Relaxed structures: Fm-3m Pt(111) on Fddd TiGe2(001)

3 cells of Pt(111) on 1 of TiGe2(001), with [11-2] along [110]; the film is strained by +4.1% and +2.9% in the plane and −4.1% along its normal. The learned potential PET-MAD placed the film on the substrate, for up to three pairs of terminations. DFT then relaxed up to 6 Å on each side of the interface, with the rest of the substrate held and the rest of the film rigid, and the same atoms of each slab alone.

The interface (Ge12Pt18Ti6), relaxed in r2SCAN+rVV10:
36
Lattice="4.9729 0 0 2.4436 4.3312 0 0 0 38.4" pbc="T T F"
Ge 2.481 1.595 7.258
Ge 4.94 2.739 7.264
Ti 2.443 4.328 7.422
Ti 4.93 4.33 9.445
Ge 4.912 1.434 9.502
Ge 2.506 2.889 9.502
Ge 1.262 0.734 11.64
Ge 6.152 3.595 11.639
Ti 3.708 2.166 11.659
Ge 3.73 0.709 13.832
Ti 6.195 2.175 13.827
Ge 3.698 3.631 13.828
Ti 0.014 0.008 16.042
Ge 2.478 1.468 15.998
Ge 4.94 2.873 16.006
Ti 2.467 0.016 18.115
Ge 4.917 1.385 18.306
Ge 2.399 2.915 18.303
Pt 1.561 1.357 20.236
Pt 4.04 2.887 20.204
Pt 6.42 4.284 20.3
Pt 3.196 1.404 22.517
Pt 5.662 2.838 22.518
Pt 3.192 4.28 22.512
Pt 4.864 1.395 24.69
Pt 2.364 2.845 24.691
Pt 4.84 4.289 24.711
Pt 1.56 1.392 26.84
Pt 4.032 2.836 26.84
Pt 6.504 4.279 26.84
Pt 3.222 1.388 28.994
Pt 5.694 2.832 28.994
Pt 3.193 4.276 28.994
Pt 4.883 1.385 31.185
Pt 2.382 2.828 31.185
Pt 4.855 4.272 31.185

The strained slab of Fm-3m Pt(111) alone (Pt18), relaxed in r2SCAN+rVV10:
18
Lattice="4.9729 0 0 2.4436 4.3312 0 0 0 24" pbc="T T F"
Pt 4.05 0.011 6.608
Pt 1.549 1.454 6.608
Pt 4.021 2.898 6.608
Pt 3.216 1.434 8.798
Pt 5.688 2.878 8.798
Pt 3.187 4.322 8.798
Pt 4.884 1.415 10.94
Pt 2.383 2.858 10.94
Pt 4.855 4.302 10.94
Pt 1.572 1.409 13.081
Pt 4.044 2.852 13.081
Pt 6.516 4.296 13.081
Pt 3.234 1.405 15.235
Pt 5.706 2.849 15.235
Pt 3.205 4.292 15.235
Pt 4.895 1.401 17.426
Pt 2.394 2.845 17.426
Pt 4.867 4.289 17.426
